Relaxed surfaces of LiVMoO6 (P21/m)

Miller indices refer to the conventional cell with roughly a = 9.3 Å, b = 3.6 Å, c = 6.7 Å, beta = 110.6°. A slab's termination, or an adsorbate's site, needn't be the most stable one. Unless it was free, the lattice is the bulk crystal's, which may come from another functional.

A (010) slab with OH added as an adsorbate (HLi6Mo6O37V6, net moment 1 μB), relaxed in r2SCAN with the first 27 atoms held:
56
Lattice="6.686 0 0 3.165 8.6929 0 0 0 23.6264" pbc="T T F"
O 7.493 4.851 3.645
Mo 7.523 5.221 5.277
O 8.029 7.015 5.375
O 5.88 5.16 5.795
O 2.832 0.566 6.014
O 2.081 3.975 5.974
O 5.574 0.945 6.201
V 7.568 8.557 6.209
Li 5.134 6.236 7.238
V 2.156 0.576 7.809
O 1.219 1.958 7.84
O 3.792 2.464 7.797
Mo 2.694 3.815 7.782
O 4.327 7.981 7.797
O 7.58 4.966 7.927
O 3.736 5.174 7.862
O 7.166 8.121 7.854
Li 5.908 2.101 8.204
O 2.74 0.455 9.659
O 5.695 0.669 9.659
O 6.089 3.555 9.659
O 2.255 3.771 9.659
Mo 6.956 5.026 9.659
O 5.743 6.225 9.659
O 8.44 6.718 9.659
Li 3.774 6.814 9.659
V 7.687 8.25 9.659
Li 5.995 2.171 11.278
V 2.087 0.447 11.376
O 1.309 1.936 11.383
O 3.833 5.116 11.445
O 4.113 7.983 11.366
O 4.006 2.393 11.464
Mo 2.873 3.688 11.511
O 7.66 4.967 11.461
O 7.08 8.23 11.493
Li 3.901 6.51 12.809
O 6.089 3.513 13.05
O 2.549 0.487 13.23
O 2.253 3.74 13.237
O 5.578 0.686 13.325
Mo 7.031 4.937 13.316
O 5.882 6.242 13.331
O 8.481 6.748 13.348
V 7.622 8.216 13.312
Li 5.636 2.285 14.395
O 3.431 5.625 14.702
V 2.29 0.374 14.951
O 7.582 4.716 15.049
O 7.027 8.379 15.143
O 4.26 3.266 15.182
H 3.635 6.433 15.249
O 4.278 8.038 15.338
Mo 2.617 3.75 15.512
O 1.872 2.002 15.588
O 2.658 4.259 17.106
